Relaxed structures: Fm-3m BaF2(111) on Fm-3m MgSe(100)

7 cells of BaF2(111) on 8 of MgSe(100), with [1-21] along [011]; the film is strained by +2.3% and +1.2% in the plane and −1.3% along its normal. The learned potential PET-MAD placed the film on the substrate, for up to three pairs of terminations. DFT then relaxed up to 6 Å on each side of the interface, with the rest of the substrate held and the rest of the film rigid, and the same atoms of each slab alone.

The interface (42 Ba, 84 F, 56 Mg and 56 Se atoms), relaxed in r2SCAN+rVV10:
238
Lattice="-7.7089 0 0 -3.8544 -15.4178 0 0 0 51.2" pbc="T T F"
Se -9.63 -13.498 6.607
Se -5.775 -13.498 6.607
Se -9.63 -9.643 6.607
Se -5.775 -9.643 6.607
Se -5.775 -5.789 6.607
Se -1.921 -5.789 6.607
Se -5.775 -1.935 6.607
Se -1.921 -1.935 6.607
Mg -7.704 -11.567 6.821
Mg -3.849 -11.567 6.821
Mg -7.704 -7.713 6.821
Mg -3.849 -7.713 6.821
Mg -7.704 -3.858 6.821
Mg -3.849 -3.858 6.821
Mg -7.704 -0.004 6.821
Mg -3.849 -0.004 6.821
Mg -9.635 -13.489 9.344
Mg -5.781 -13.489 9.344
Mg -9.635 -9.635 9.344
Mg -5.781 -9.635 9.344
Mg -5.781 -5.781 9.344
Mg -1.926 -5.781 9.344
Mg -5.781 -1.926 9.344
Mg -1.926 -1.926 9.344
Se -7.71 -11.566 9.451
Se -3.856 -11.566 9.451
Se -7.71 -7.712 9.451
Se -3.856 -7.712 9.451
Se -7.71 -3.857 9.451
Se -3.856 -3.857 9.451
Se -3.856 -0.003 9.451
Se -0.002 -0.003 9.451
Se -9.636 -13.491 12.139
Se -5.782 -13.491 12.139
Mg -7.709 -11.563 12.139
Mg -3.854 -11.563 12.139
Se -9.636 -9.636 12.139
Se -5.782 -9.636 12.139
Mg -7.709 -7.709 12.139
Mg -3.854 -7.709 12.139
Se -5.782 -5.782 12.139
Se -1.927 -5.782 12.139
Mg -7.709 -3.854 12.139
Mg -3.854 -3.854 12.139
Se -5.782 -1.927 12.139
Se -1.927 -1.927 12.139
Mg -3.854 0 12.139
Mg 0 0 12.139
Mg -9.636 -13.491 14.864
Mg -5.782 -13.491 14.864
Se -7.709 -11.563 14.864
Se -3.854 -11.563 14.864
Mg -9.636 -9.636 14.864
Mg -5.782 -9.636 14.864
Se -7.709 -7.709 14.864
Se -3.854 -7.709 14.864
Mg -5.782 -5.782 14.864
Mg -1.927 -5.782 14.864
Se -7.709 -3.854 14.864
Se -3.854 -3.854 14.864
Mg -5.782 -1.927 14.864
Mg -1.927 -1.927 14.864
Se -3.854 0 14.864
Se 0 0 14.864
Se -9.636 -13.491 17.59
Se -5.782 -13.491 17.59
Mg -7.709 -11.563 17.59
Mg -3.854 -11.563 17.59
Se -9.636 -9.636 17.59
Se -5.782 -9.636 17.59
Mg -7.709 -7.709 17.59
Mg -3.854 -7.709 17.59
Se -5.782 -5.782 17.59
Se -1.927 -5.782 17.59
Mg -7.709 -3.854 17.59
Mg -3.854 -3.854 17.59
Se -5.782 -1.927 17.59
Se -1.927 -1.927 17.59
Mg -3.854 0 17.59
Mg 0 0 17.59
Se -7.684 -7.69 20.241
Se -7.684 -3.874 20.242
Mg -9.646 -13.502 20.341
Mg -5.793 -13.481 20.339
Se -3.866 -11.554 20.334
Se -7.713 -11.537 20.318
Mg -9.669 -9.652 20.31
Mg -5.74 -5.782 20.326
Mg -1.958 -5.782 20.323
Mg -1.96 -1.913 20.31
Se -7.713 -0.028 20.318
Se -3.867 -0.013 20.334
Mg -5.755 -9.651 20.387
Se -3.868 -7.685 20.374
Se -3.869 -3.88 20.374
Mg -5.756 -1.914 20.388
Mg -7.694 -7.743 22.765
Mg -7.693 -3.823 22.766
Se -9.666 -13.534 23.006
Se -5.813 -13.449 23.003
Mg -7.779 -11.526 23.03
Se -9.644 -9.589 22.987
Se -1.936 -1.978 22.986
Mg -0.072 -0.038 23.028
Mg -7.708 -15.313 23.102
Mg -3.855 -11.671 23.1
Se -1.815 -5.783 23.076
Se -5.78 -9.571 23.207
Mg -3.799 -7.729 23.2
Mg -3.8 -3.839 23.201
Se -5.781 -1.994 23.212
Se -5.83 -5.784 23.347
F -7.9 -11.283 24.948
F -0.199 -0.278 24.944
F -7.625 -15.025 25.082
F -3.777 -11.96 25.079
F -3.583 -7.827 25.201
F -3.582 -3.745 25.202
Ba -9.947 -14.54 26.223
Ba -6.093 -12.459 26.222
Ba -9.992 -10.207 26.203
Ba -2.283 -1.37 26.203
Ba -6.014 -7.882 26.277
Ba -2.142 -5.788 26.301
Ba -6.013 -3.697 26.278
F -7.348 -5.789 26.759
F -8.625 -8.194 27.004
F -0.913 -3.381 27.003
F -4.899 -10.18 27.092
F -4.898 -1.398 27.091
F -4.877 -14.554 27.193
F -8.733 -12.443 27.189
F -4.6 -5.789 27.16
F -9.963 -14.606 28.887
F -6.11 -12.391 28.887
F -9.974 -10.186 28.876
F -6.068 -8.005 28.902
F -2.22 -5.789 28.937
F -6.067 -3.573 28.903
F -2.265 -1.393 28.876
Ba -8.64 -7.989 29.719
Ba -0.931 -3.589 29.719
Ba -4.814 -14.603 29.772
Ba -8.669 -12.393 29.771
Ba -4.809 -10.202 29.753
Ba -4.811 -5.789 29.772
Ba -4.809 -1.377 29.754
F -7.37 -14.6 30.613
F -3.515 -12.397 30.613
F -7.37 -10.194 30.613
F -3.515 -7.992 30.613
F -7.37 -5.789 30.613
F -3.515 -3.587 30.613
F -7.37 -1.384 30.613
F -4.808 -14.598 32.407
F -8.662 -12.395 32.407
F -4.808 -10.193 32.407
F -8.662 -7.99 32.407
F -4.808 -5.788 32.407
F -0.953 -3.585 32.407
F -4.808 -1.383 32.407
Ba -7.373 -14.599 33.264
Ba -3.519 -12.396 33.264
Ba -7.373 -10.194 33.264
Ba -3.519 -7.991 33.264
Ba -7.373 -5.788 33.264
Ba -3.519 -3.586 33.264
Ba -7.373 -1.383 33.264
F -9.939 -14.6 34.12
F -6.085 -12.397 34.12
F -9.939 -10.194 34.12
F -6.085 -7.992 34.12
F -2.23 -5.789 34.12
F -6.085 -3.587 34.12
F -2.23 -1.384 34.12
F -7.378 -14.598 35.915
F -3.523 -12.395 35.915
F -7.377 -10.193 35.915
F -3.523 -7.99 35.915
F -7.378 -5.788 35.915
F -3.523 -3.585 35.915
F -7.378 -1.383 35.915
Ba -9.943 -14.599 36.771
Ba -6.088 -12.396 36.771
Ba -9.943 -10.194 36.771
Ba -6.088 -7.991 36.771
Ba -2.234 -5.788 36.771
Ba -6.088 -3.586 36.771
Ba -2.234 -1.383 36.771
F -4.8 -14.6 37.627
F -8.654 -12.397 37.627
F -4.8 -10.194 37.627
F -8.654 -7.992 37.627
F -4.8 -5.789 37.627
F -0.946 -3.587 37.627
F -4.8 -1.384 37.627
F -9.947 -14.598 39.422
F -6.093 -12.395 39.422
F -9.947 -10.193 39.422
F -6.093 -7.99 39.422
F -2.238 -5.788 39.422
F -6.093 -3.585 39.422
F -2.238 -1.383 39.422
Ba -4.808 -14.599 40.289
Ba -8.662 -12.396 40.289
Ba -4.808 -10.194 40.289
Ba -8.662 -7.991 40.289
Ba -4.808 -5.788 40.289
Ba -0.954 -3.586 40.289
Ba -4.808 -1.383 40.289
F -7.367 -14.597 41.163
F -3.512 -12.394 41.163
F -7.367 -10.192 41.163
F -3.512 -7.989 41.163
F -7.367 -5.787 41.163
F -3.512 -3.584 41.163
F -7.367 -1.382 41.163
F -4.806 -14.599 42.918
F -8.66 -12.397 42.918
F -4.806 -10.194 42.918
F -8.66 -7.992 42.918
F -4.806 -5.789 42.918
F -0.952 -3.587 42.918
F -4.806 -1.384 42.918
Ba -7.372 -14.601 43.786
Ba -3.518 -12.399 43.786
Ba -7.372 -10.196 43.786
Ba -3.518 -7.994 43.786
Ba -7.372 -5.791 43.786
Ba -3.518 -3.589 43.786
Ba -7.372 -1.386 43.786
F -9.939 -14.597 44.559
F -6.084 -12.395 44.559
F -9.939 -10.192 44.559
F -6.084 -7.99 44.559
F -2.23 -5.787 44.559
F -6.084 -3.584 44.559
F -2.23 -1.382 44.559

The strained slab of Fm-3m BaF2(111) alone (42 Ba and 84 F atoms), relaxed in r2SCAN+rVV10:
126
Lattice="-7.7089 0 0 -3.8544 -15.4178 0 0 0 33.6" pbc="T T F"
F -7.375 -14.601 7.265
F -3.521 -12.401 7.261
F -7.373 -10.199 7.262
F -3.519 -7.994 7.258
F -7.376 -5.794 7.26
F -3.521 -3.588 7.263
F -7.375 -1.388 7.258
Ba -9.948 -14.603 8.035
Ba -6.094 -12.4 8.034
Ba -9.947 -10.198 8.034
Ba -6.09 -7.996 8.033
Ba -2.238 -5.793 8.031
Ba -6.093 -3.589 8.034
Ba -2.239 -1.388 8.034
F -4.799 -14.603 8.902
F -8.657 -12.4 8.902
F -4.794 -10.195 8.901
F -8.655 -7.995 8.9
F -4.799 -5.793 8.901
F -0.945 -3.588 8.9
F -4.8 -1.388 8.902
F -9.945 -14.598 10.655
F -6.093 -12.396 10.653
F -9.946 -10.194 10.655
F -6.092 -7.991 10.654
F -2.238 -5.786 10.653
F -6.091 -3.586 10.655
F -2.239 -1.381 10.656
Ba -4.804 -14.599 11.53
Ba -8.659 -12.396 11.53
Ba -4.805 -10.195 11.528
Ba -8.657 -7.99 11.528
Ba -4.802 -5.788 11.529
Ba -0.947 -3.585 11.531
Ba -4.802 -1.383 11.532
F -7.366 -14.597 12.396
F -3.511 -12.395 12.396
F -7.366 -10.192 12.396
F -3.511 -7.99 12.396
F -7.366 -5.787 12.396
F -3.511 -3.584 12.396
F -7.366 -1.382 12.396
F -4.804 -14.596 14.191
F -8.659 -12.393 14.191
F -4.804 -10.191 14.191
F -8.659 -7.988 14.191
F -4.804 -5.785 14.191
F -0.95 -3.583 14.191
F -4.804 -1.38 14.191
Ba -7.37 -14.596 15.048
Ba -3.515 -12.394 15.048
Ba -7.37 -10.191 15.048
Ba -3.515 -7.989 15.048
Ba -7.37 -5.786 15.048
Ba -3.515 -3.584 15.048
Ba -7.37 -1.381 15.048
F -9.936 -14.597 15.904
F -6.081 -12.395 15.904
F -9.936 -10.192 15.904
F -6.081 -7.99 15.904
F -2.227 -5.787 15.904
F -6.081 -3.584 15.904
F -2.227 -1.382 15.904
F -7.374 -14.596 17.698
F -3.519 -12.393 17.698
F -7.374 -10.191 17.698
F -3.519 -7.988 17.698
F -7.374 -5.785 17.698
F -3.52 -3.583 17.698
F -7.374 -1.38 17.698
Ba -9.939 -14.596 18.555
Ba -6.085 -12.394 18.555
Ba -9.939 -10.191 18.555
Ba -6.085 -7.989 18.555
Ba -2.23 -5.786 18.555
Ba -6.085 -3.584 18.555
Ba -2.23 -1.381 18.555
F -4.796 -14.597 19.411
F -8.651 -12.395 19.411
F -4.796 -10.192 19.411
F -8.651 -7.99 19.411
F -4.796 -5.787 19.411
F -0.942 -3.584 19.411
F -4.796 -1.382 19.411
F -9.944 -14.596 21.205
F -6.089 -12.393 21.205
F -9.944 -10.191 21.205
F -6.089 -7.988 21.205
F -2.235 -5.785 21.205
F -6.089 -3.583 21.205
F -2.235 -1.38 21.205
Ba -4.804 -14.596 22.072
Ba -8.659 -12.394 22.072
Ba -4.804 -10.191 22.072
Ba -8.659 -7.989 22.072
Ba -4.804 -5.786 22.072
Ba -0.95 -3.584 22.072
Ba -4.804 -1.381 22.072
F -7.363 -14.595 22.947
F -3.509 -12.392 22.947
F -7.363 -10.19 22.947
F -3.509 -7.987 22.947
F -7.363 -5.784 22.947
F -3.509 -3.582 22.947
F -7.363 -1.379 22.947
F -4.802 -14.597 24.701
F -8.657 -12.395 24.701
F -4.802 -10.192 24.701
F -8.657 -7.989 24.701
F -4.802 -5.787 24.701
F -0.948 -3.584 24.701
F -4.802 -1.382 24.701
Ba -7.369 -14.599 25.57
Ba -3.514 -12.397 25.57
Ba -7.369 -10.194 25.57
Ba -3.514 -7.992 25.57
Ba -7.369 -5.789 25.57
Ba -3.514 -3.586 25.57
Ba -7.369 -1.384 25.57
F -9.935 -14.595 26.342
F -6.08 -12.392 26.342
F -9.935 -10.19 26.342
F -6.08 -7.987 26.342
F -2.226 -5.785 26.342
F -6.08 -3.582 26.342
F -2.226 -1.38 26.342
